Relaxed crystal structures

Al2Mo3O12 (R-3), relaxed in r2SCAN:
{"group": "R-3", "cell": {"a": 8.95, "c": 23.216}, "sites": [["Al", "6c", 0, 0, 0.1432], ["Al", "6c", 0, 0, 0.3595], ["Mo", "18f", 0.2806, -0.0007, 0.2494], ["O", "18f", 0.1329, 0.9385, 0.1918], ["O", "18f", 0.1811, 1.0195, 0.312], ["O", "18f", 0.4701, 0.1969, 0.2351], ["O", "18f", 0.3289, 0.8343, 0.2603]]}

Li4MoO5 (C2/c), relaxed in PBEsol:
{"group": "C2/c", "cell": {"a": 8.84, "b": 5.855, "c": 7.89, "beta": 98.4}, "sites": [["Li", "8f", 0.8878, 0.8346, 0.0561], ["Li", "8f", 0.8023, 0.3286, 0.8511], ["Mo", "4e", 0, 0.3334, 0.25], ["O", "4e", 0, 0.6462, 0.25], ["O", "8f", 0.9068, 0.176, 0.0651], ["O", "8f", 0.8139, 0.336, 0.3446]]}

MgMo2O7 (P21/c), relaxed in r2SCAN:
{"group": "P2_1/c", "cell": {"a": 8.14, "b": 5.706, "c": 15.033, "beta": 114.99}, "sites": [["Mg", "4e", 0.9856, 0.8727, 0.09], ["Mo", "4e", 0.2916, 0.3658, 0.1277], ["Mo", "4e", 0.7531, 0.3738, 0.1366], ["O", "4e", 0.1391, 0.1342, 0.0651], ["O", "4e", 0.1771, 0.6302, 0.0968], ["O", "4e", 0.8022, 0.119, 0.0909], ["O", "4e", 0.8055, 0.6085, 0.0782], ["O", "4e", 0.8901, 0.3867, 0.2611], ["O", "4e", 0.3538, 0.3243, 0.2496], ["O", "4e", 0.5072, 0.3728, 0.1092]]}

ZnMo2O7 (P21), relaxed in r2SCAN:
{"group": "P2_1", "cell": {"a": 5.212, "b": 8.01, "c": 8.341, "beta": 103.48}, "sites": [["Zn", "2a", 0.2226, 0.25, 0.2439], ["Mo", "2a", 0.7862, 0.5109, 0.3798], ["Mo", "2a", 0.4159, 0.5821, -0.0049], ["O", "2a", 0.085, 0.4586, 0.3314], ["O", "2a", 0.6011, 0.332, 0.3823], ["O", "2a", 0.153, 0.1127, 0.431], ["O", "2a", 0.5978, 0.6473, 0.2102], ["O", "2a", 0.3856, 0.0589, 0.1444], ["O", "2a", 0.8574, 0.205, 0.0872], ["O", "2a", 0.316, 0.3816, 0.0348]]}

NaLiMoO4 (Pnma), relaxed in r2SCAN:
{"group": "Pnma", "cell": {"a": 11.521, "b": 6.562, "c": 5.06}, "sites": [["Li", "4a", 0, 0, 0], ["Na", "4c", 0.2717, 0.25, 0.9815], ["Mo", "4c", 0.0816, 0.25, 0.4171], ["O", "4c", 0.0766, 0.25, 0.7696], ["O", "4c", 0.4432, 0.25, 0.2346], ["O", "8d", 0.1512, 0.0343, 0.2833]]}

Na3LiMo2O8 (R-3m), relaxed in r2SCAN:
{"group": "R-3m", "cell": {"a": 6.259, "c": 15.719}, "sites": [["Na", "9d", 0.5, 0, 0.5], ["Li", "3a", 0, 0, 0], ["Mo", "6c", 0, 0, 0.3727], ["O", "6c", 0, 0, 0.2604], ["O", "18h", 0.155, 0.845, 0.5906]]}

Na3LiMo2O8 (C2/c), relaxed in r2SCAN:
{"group": "C2/c", "cell": {"a": 10.926, "b": 6.606, "c": 10.609, "beta": 107.97}, "sites": [["Na", "4c", 0.25, 0.25, 0], ["Na", "8f", 0.24, 0.0096, 0.747], ["Li", "4e", 0, 0.6573, 0.25], ["Mo", "8f", 0.0606, 0.2568, 0.4463], ["O", "8f", 0.1061, 0.2676, 0.6229], ["O", "8f", 0.1088, 0.2476, 0.1217], ["O", "8f", 0.117, 0.4752, 0.3821], ["O", "8f", 0.1263, 0.0385, 0.3983]]}

Li2MoO4 (P21/c), relaxed in PBEsol:
{"group": "P2_1/a", "cell": {"a": 8.376, "b": 5.469, "c": 8.572, "beta": 109.34}, "sites": [["Li", "4e", 0.2534, 0.5845, 0.3946], ["Li", "4e", 0.4742, 0.5909, 0.1378], ["Mo", "4e", 0.3543, 0.0777, 0.2609], ["O", "4e", 0.5229, 0.9204, 0.2251], ["O", "4e", 0.1718, 1.0387, 0.0867], ["O", "4e", 0.3074, 0.9362, 0.4274], ["O", "4e", 0.3977, 0.3944, 0.2961]]}

NaLiMoO4 (P4122), relaxed in r2SCAN:
{"group": "P4_122", "cell": {"a": 6.212, "c": 8.697}, "sites": [["Li", "4a", 0, 0.2324, 0], ["Na", "4b", 0.5, 0.2449, 0], ["Mo", "4c", 0.2427, 0.2427, 0.375], ["O", "8d", 0.0185, 0.2344, 0.2479], ["O", "8d", 0.4845, 0.2359, 0.2678]]}

NaLiMoO4 (R-3), relaxed in r2SCAN:
{"group": "R-3", "cell": {"a": 14.886, "c": 10.193}, "sites": [["Li", "18f", 0.0182, 0.2067, 0.0803], ["Na", "18f", 0.0282, 0.2154, 0.4118], ["Mo", "18f", 0.2148, 0.1979, 0.2316], ["O", "18f", 0.1158, 0.2307, 0.2215], ["O", "18f", 0.3341, 0.3152, 0.2397], ["O", "18f", 0.1957, 0.1262, 0.377], ["O", "18f", 0.2085, 0.1246, 0.091]]}

NaLiMoO4 (P31c), relaxed in r2SCAN:
{"group": "P31c", "cell": {"a": 7.849, "c": 10.799}, "sites": [["Li", "6c", 0.0608, 0.2486, 0.2607], ["Na", "6c", 0.0478, 0.5367, 0.4734], ["Mo", "2a", 0, 0, 0.005], ["Mo", "2b", "1/3", "2/3", 0.1743], ["Mo", "2b", "2/3", "1/3", 0.2509], ["O", "2a", 0, 0, 0.1743], ["O", "6c", 0.2375, 0.1334, 0.9404], ["O", "2b", "1/3", "2/3", 0.3366], ["O", "6c", 0.2158, 0.4218, 0.1181], ["O", "2b", "2/3", "1/3", 0.0884], ["O", "6c", 0.4607, 0.1144, 0.3037]]}
